Relaxed structures from a DFT study of the reaction Y* + NbCl5(g) → [1 Nb in Y's place, with 2 Cl adsorbed]* + YCl3(g) at a top Y atom (originally bonded to 5 O) on bare bixbyite Y2O3(111)

They can include metastable forms and reference structures, such as a clean host or a free molecule. Learned potentials proposed many of the starting structures, and made any amorphous part.

A slab (Cl2NbO72Y47), relaxed in r2SCAN+rVV10 with the first 40 atoms held:
122
Lattice="14.9658 0 0 -7.4829 12.9608 0 0 0 27.5" pbc="T T F"
O -0.028 6.558 6
O -1.793 9.699 6
O 1.81 9.658 6
O 3.585 6.307 6.317
O -3.818 6.697 6.316
O 0.222 12.912 6.317
O 9.199 3.11 6.449
O 7.665 6.412 6.45
O 10.955 0.029 6.457
O 5.573 3.434 6.451
O 2.027 3.454 6.459
O 9.457 9.473 6.458
Y -0.003 8.639 6.75
Y 7.278 2.026 6.811
Y 9.565 5.29 6.811
Y 5.596 5.64 6.811
Y -1.866 5.791 6.893
Y 3.394 8.45 6.894
Y -1.538 11.675 6.894
Y 11.103 2.109 7.04
Y 3.754 2.286 7.041
Y 1.62 5.534 7.039
Y 7.582 8.562 7.041
Y -3.504 8.785 7.039
Y 1.873 11.597 7.039
Y 0.318 2.337 7.259
Y -5.621 11.512 7.259
Y 5.294 12.068 7.259
O 1.976 0.774 7.368
O 13.301 1.325 7.368
O 7.161 10.857 7.368
O 5.379 0.816 7.641
O 11.563 4.25 7.64
O 5.496 7.889 7.642
O -0.355 4.382 7.806
O 3.86 10.463 7.805
O -3.515 11.071 7.805
O -1.696 7.598 8.076
O 1.743 7.694 8.076
O -0.058 10.624 8.076
O 7.557 2.294 8.98
O 5.668 5.264 8.976
O 9.204 5.362 8.99
O 10.989 1.931 9.219
O 3.64 2.486 9.218
O 7.81 8.562 9.215
O 2.023 12.117 9.345
O 0.274 2.101 9.445
O 2.019 5.13 9.36
O -4.064 8.641 9.35
O -5.812 11.663 9.431
O 5.513 12.158 9.45
Y 2.134 0.878 9.828
Y 5.584 1.309 9.83
Y 11.054 4.198 9.797
Y 5.839 7.472 9.81
Y 13.113 1.399 9.874
Y 7.187 10.666 9.864
Y 0.018 4.322 10.007
Y 7.433 4.336 9.975
Y -3.755 10.788 10.017
Y 3.728 10.787 10.018
Y 9.096 1.133 10.157
Y 3.934 4.478 10.231
Y 1.833 7.265 10.215
Y 9.383 7.285 10.228
Y -2.135 7.758 10.202
Y 0.259 10.89 10.227
O -0.259 6.514 10.577
O 1.979 9.459 10.646
O -1.742 9.943 10.607
O -2 3.525 10.674
O 5.443 9.464 10.677
O -3.451 12.95 10.664
O 11.327 6.161 10.848
O 3.961 6.735 10.825
O 7.18 0.055 10.854
O 5.775 3.225 11.078
O 9.284 3.37 11.111
O 7.37 6.326 11.05
O 13.074 1.009 12.033
O 1.687 1.069 11.957
O 7.558 10.953 11.989
O 0.331 4.236 12.236
O -4.024 10.561 12.204
O 3.622 11.201 12.194
O 9.477 0.94 12.3
O 3.415 4.38 12.409
O 9.502 7.728 12.373
O -1.922 7.816 12.517
O 0.211 10.685 12.561
O 1.661 7.347 12.703
Y -0.301 6.313 12.764
Y 2.175 9.631 12.884
Y -1.975 10.05 12.857
Nb 9.353 3.018 13.007
Y -1.625 3.144 12.961
Y 3.829 6.571 13
Y 5.635 10.008 12.982
Y -3.986 12.827 12.979
Y -3.686 6.514 13.075
Y 0.038 12.867 13.074
Y 1.852 2.845 13.165
Y 5.383 3.389 13.21
Y 7.651 6.606 13.2
Y 11.451 0.11 13.26
Y 9.095 9.882 13.278
Y 7.46 12.951 13.266
O 9.35 4.897 13.422
O 4.016 8.639 13.532
O -1.944 12.185 13.504
O 7.62 2.43 13.561
O 11.06 2.532 13.639
O -2.042 5.2 13.571
O 5.741 5.534 13.593
O 3.841 1.965 13.715
O 7.24 8.645 13.694
O -0.021 2.096 14.013
O -5.707 11.944 14.02
O 5.659 11.946 14.019
Cl -3.749 8.714 14.9
Cl 1.952 11.881 14.899

A slab (Cl2NbO72Y47), relaxed in r2SCAN+rVV10 with the first 40 atoms held:
122
Lattice="14.9658 0 0 -7.4829 12.9608 0 0 0 27.5" pbc="T T F"
O -0.028 6.558 6
O -1.793 9.699 6
O 1.81 9.658 6
O 3.585 6.307 6.317
O -3.818 6.697 6.316
O 0.222 12.912 6.317
O 9.199 3.11 6.449
O 7.665 6.412 6.45
O 10.955 0.029 6.457
O 5.573 3.434 6.451
O 2.027 3.454 6.459
O 9.457 9.473 6.458
Y -0.003 8.639 6.75
Y 7.278 2.026 6.811
Y 9.565 5.29 6.811
Y 5.596 5.64 6.811
Y -1.866 5.791 6.893
Y 3.394 8.45 6.894
Y -1.538 11.675 6.894
Y 11.103 2.109 7.04
Y 3.754 2.286 7.041
Y 1.62 5.534 7.039
Y 7.582 8.562 7.041
Y -3.504 8.785 7.039
Y 1.873 11.597 7.039
Y 0.318 2.337 7.259
Y -5.621 11.512 7.259
Y 5.294 12.068 7.259
O 1.976 0.774 7.368
O 13.301 1.325 7.368
O 7.161 10.857 7.368
O 5.379 0.816 7.641
O 11.563 4.25 7.64
O 5.496 7.889 7.642
O -0.355 4.382 7.806
O 3.86 10.463 7.805
O -3.515 11.071 7.805
O -1.696 7.598 8.076
O 1.743 7.694 8.076
O -0.058 10.624 8.076
O 7.56 2.305 8.972
O 5.685 5.275 8.977
O 9.215 5.386 8.997
O 10.987 1.928 9.209
O 3.64 2.474 9.219
O 7.819 8.557 9.223
O 2.031 12.138 9.327
O 0.27 2.097 9.447
O 2.003 5.136 9.356
O -4.055 8.634 9.375
O -5.803 11.657 9.441
O 5.517 12.163 9.437
Y 5.581 1.314 9.829
Y 11.051 4.173 9.774
Y 5.812 7.462 9.832
Y 7.175 10.665 9.824
Y 2.128 0.894 9.877
Y 13.12 1.4 9.867
Y 0.011 4.333 10.019
Y 7.432 4.341 9.976
Y -3.754 10.788 10.017
Y 3.735 10.797 10.007
Y 9.093 1.145 10.144
Y 3.926 4.486 10.219
Y 1.828 7.272 10.237
Y 9.383 7.291 10.247
Y -2.105 7.74 10.214
Y 0.294 10.914 10.2
O -0.286 6.503 10.649
O 1.995 9.494 10.596
O -1.71 9.923 10.584
O -2.019 3.515 10.665
O 5.445 9.473 10.663
O -3.441 12.934 10.687
O 7.184 0.069 10.848
O 11.341 6.141 10.825
O 3.945 6.718 10.854
O 5.805 3.218 11.067
O 9.289 3.367 11.105
O 7.395 6.345 11.063
O 7.548 10.963 11.949
O 13.087 0.989 12.025
O 1.709 1.081 12.008
O 0.316 4.191 12.212
O -3.985 10.507 12.237
O 3.642 11.199 12.187
O 9.493 0.94 12.285
O 3.45 4.312 12.337
O 9.575 7.718 12.476
O 0.249 10.724 12.521
O 1.626 7.457 12.554
O -1.985 7.826 12.698
Y 2.185 9.622 12.848
Y -1.877 10.077 12.766
Y -0.215 6.249 12.894
Nb 9.358 2.987 12.998
Y -1.601 3.109 12.954
Y 11.286 6.337 12.975
Y 5.6 9.99 12.97
Y -3.981 12.845 13.001
Y 3.694 6.497 13.109
Y 9.016 9.921 13.149
Y 0.047 12.899 13.071
Y 5.365 3.391 13.196
Y 7.615 6.591 13.213
Y 14.954 0.011 13.267
Y 11.467 0.098 13.26
Y 1.861 2.936 13.295
O 9.348 4.879 13.412
O 4.006 8.603 13.515
O -1.925 12.17 13.515
O 7.633 2.401 13.563
O 11.062 2.521 13.641
O -2.024 5.147 13.586
O 5.718 5.534 13.587
O 3.856 1.953 13.746
O 7.241 8.649 13.67
O -0.038 2.066 14.03
O -5.703 11.895 14.021
O 5.67 11.928 14.009
Cl 1.765 5.351 14.899
Cl 1.949 11.902 14.89

A slab (Cl2NbO72Y47), relaxed in r2SCAN+rVV10 with the first 40 atoms held:
122
Lattice="14.9658 0 0 -7.4829 12.9608 0 0 0 27.5" pbc="T T F"
O -0.028 6.558 6
O -1.793 9.699 6
O 1.81 9.658 6
O 3.585 6.307 6.317
O -3.818 6.697 6.316
O 0.222 12.912 6.317
O 9.199 3.11 6.449
O 7.665 6.412 6.45
O 10.955 0.029 6.457
O 5.573 3.434 6.451
O 2.027 3.454 6.459
O 9.457 9.473 6.458
Y -0.003 8.639 6.75
Y 7.278 2.026 6.811
Y 9.565 5.29 6.811
Y 5.596 5.64 6.811
Y -1.866 5.791 6.893
Y 3.394 8.45 6.894
Y -1.538 11.675 6.894
Y 11.103 2.109 7.04
Y 3.754 2.286 7.041
Y 1.62 5.534 7.039
Y 7.582 8.562 7.041
Y -3.504 8.785 7.039
Y 1.873 11.597 7.039
Y 0.318 2.337 7.259
Y -5.621 11.512 7.259
Y 5.294 12.068 7.259
O 1.976 0.774 7.368
O 13.301 1.325 7.368
O 7.161 10.857 7.368
O 5.379 0.816 7.641
O 11.563 4.25 7.64
O 5.496 7.889 7.642
O -0.355 4.382 7.806
O 3.86 10.463 7.805
O -3.515 11.071 7.805
O -1.696 7.598 8.076
O 1.743 7.694 8.076
O -0.058 10.624 8.076
O 7.573 2.286 8.979
O 5.689 5.266 8.971
O 9.214 5.364 8.999
O 10.977 1.929 9.216
O 3.638 2.477 9.212
O 7.808 8.563 9.224
O 2.019 5.119 9.338
O 2.021 12.132 9.344
O 0.273 2.092 9.434
O -4.041 8.644 9.371
O -5.805 11.662 9.444
O 5.509 12.159 9.447
Y 5.56 1.326 9.807
Y 13.125 1.411 9.822
Y 11.059 4.205 9.798
Y 5.817 7.462 9.832
Y 2.125 0.888 9.87
Y 7.192 10.661 9.872
Y 0.019 4.321 10.008
Y 7.434 4.34 9.975
Y -3.742 10.787 10.027
Y 3.736 10.798 10.008
Y 9.101 1.139 10.161
Y 3.936 4.482 10.216
Y 1.833 7.233 10.208
Y 9.391 7.291 10.241
Y -2.094 7.74 10.228
Y 0.267 10.895 10.206
O -0.263 6.474 10.6
O 1.964 9.478 10.573
O -2.01 3.508 10.65
O 5.428 9.473 10.687
O -1.703 9.946 10.658
O -3.444 12.953 10.678
O 7.151 0.055 10.819
O 3.953 6.71 10.849
O 11.339 6.168 10.859
O 5.805 3.207 11.07
O 9.293 3.341 11.134
O 7.374 6.323 11.053
O 13.098 0.989 11.977
O 1.687 1.081 12
O 7.547 10.934 12
O 0.308 4.177 12.203
O -4.018 10.539 12.212
O 3.583 11.194 12.22
O 9.447 0.857 12.348
O 3.439 4.308 12.33
O 9.499 7.707 12.396
O 1.642 7.407 12.512
O -1.867 7.804 12.562
O 0.302 10.782 12.708
Y 2.167 9.532 12.763
Y -1.611 3.142 12.938
Y -0.22 6.239 12.857
Y -1.978 10.042 12.893
Y 7.391 0.002 12.965
Nb 9.341 3.019 13.028
Y 5.612 9.979 12.995
Y -4.022 12.846 12.991
Y 11.527 0.155 13.139
Y -3.641 6.538 13.083
Y 3.703 6.479 13.106
Y 5.346 3.396 13.197
Y 7.614 6.601 13.206
Y 1.842 2.931 13.295
Y 9.09 9.867 13.281
Y 7.481 12.95 13.267
O 9.315 4.865 13.46
O 3.983 8.6 13.533
O -1.982 12.176 13.516
O 7.609 2.397 13.566
O 11.052 2.495 13.625
O -2.053 5.173 13.553
O 5.708 5.531 13.585
O 3.841 1.957 13.742
O 7.227 8.642 13.707
O -0.067 2.066 14.014
O -5.718 11.922 14.035
O 5.624 11.952 14.014
Cl 1.766 5.35 14.89
Cl -3.732 8.736 14.911

A slab (Cl2NbO72Y47), relaxed in r2SCAN+rVV10 with the first 40 atoms held:
122
Lattice="14.9658 0 0 -7.4829 12.9608 0 0 0 27.5" pbc="T T F"
O -0.028 6.558 6
O -1.793 9.699 6
O 1.81 9.658 6
O 3.585 6.307 6.317
O -3.818 6.697 6.316
O 0.222 12.912 6.317
O 9.199 3.11 6.449
O 7.665 6.412 6.45
O 10.955 0.029 6.457
O 5.573 3.434 6.451
O 2.027 3.454 6.459
O 9.457 9.473 6.458
Y -0.003 8.639 6.75
Y 7.278 2.026 6.811
Y 9.565 5.29 6.811
Y 5.596 5.64 6.811
Y -1.866 5.791 6.893
Y 3.394 8.45 6.894
Y -1.538 11.675 6.894
Y 11.103 2.109 7.04
Y 3.754 2.286 7.041
Y 1.62 5.534 7.039
Y 7.582 8.562 7.041
Y -3.504 8.785 7.039
Y 1.873 11.597 7.039
Y 0.318 2.337 7.259
Y -5.621 11.512 7.259
Y 5.294 12.068 7.259
O 1.976 0.774 7.368
O 13.301 1.325 7.368
O 7.161 10.857 7.368
O 5.379 0.816 7.641
O 11.563 4.25 7.64
O 5.496 7.889 7.642
O -0.355 4.382 7.806
O 3.86 10.463 7.805
O -3.515 11.071 7.805
O -1.696 7.598 8.076
O 1.743 7.694 8.076
O -0.058 10.624 8.076
O 7.555 2.312 8.969
O 5.677 5.264 8.973
O 9.197 5.378 8.985
O 10.996 1.924 9.211
O 3.635 2.478 9.22
O 7.817 8.565 9.216
O 2.037 12.128 9.334
O 2.007 5.126 9.369
O -4.072 8.645 9.367
O -5.802 11.647 9.441
O 5.505 12.162 9.449
O 0.276 2.11 9.457
Y 2.131 0.873 9.837
Y 5.583 1.313 9.826
Y 11.046 4.168 9.767
Y 5.838 7.471 9.804
Y 7.167 10.673 9.827
Y 13.123 1.401 9.882
Y 7.431 4.34 9.974
Y 0.006 4.356 10.042
Y -3.729 10.781 10.042
Y 3.71 10.773 10.04
Y 9.092 1.143 10.133
Y 3.932 4.476 10.222
Y 1.831 7.261 10.236
Y 9.376 7.288 10.23
Y -2.14 7.757 10.208
Y 0.289 10.916 10.209
O -0.288 6.546 10.634
O -1.698 9.926 10.607
O -2.011 3.53 10.684
O 1.969 9.455 10.654
O 5.443 9.466 10.672
O -3.446 12.936 10.682
O 7.183 0.097 10.827
O 11.299 6.122 10.79
O 3.99 6.719 10.805
O 5.782 3.226 11.072
O 9.283 3.374 11.094
O 7.39 6.344 11.056
O 13.096 1.012 12.044
O 1.694 1.054 11.968
O 7.536 10.979 11.952
O 3.605 11.181 12.221
O 9.496 0.967 12.272
O 0.334 4.272 12.274
O -3.96 10.502 12.27
O 3.439 4.361 12.4
O 9.555 7.722 12.455
O -2.117 7.798 12.522
O 0.279 10.808 12.465
O 1.736 7.273 12.565
Y -1.794 10.039 12.85
Y 11.247 6.321 12.94
Y -0.318 6.424 12.872
Nb 9.356 2.99 12.986
Y -1.586 3.153 12.969
Y 3.834 6.562 12.978
Y 2.093 9.561 12.95
Y 5.578 10.009 12.975
Y -3.957 12.797 12.993
Y 9.017 9.925 13.14
Y 0.05 12.913 13.063
Y 1.866 2.848 13.159
Y 5.386 3.379 13.204
Y 7.64 6.599 13.205
Y 14.938 0.005 13.273
Y 11.447 0.098 13.257
O 9.332 4.886 13.399
O 3.993 8.628 13.543
O -1.914 12.165 13.513
O 7.624 2.416 13.554
O 11.064 2.551 13.63
O -2.024 5.19 13.597
O 5.758 5.517 13.598
O 3.853 1.943 13.713
O 7.227 8.654 13.658
O 0.004 2.089 14.027
O -5.711 11.9 14.013
O 5.662 11.943 14.017
Cl -0.084 8.63 14.723
Cl 1.944 12.019 14.911
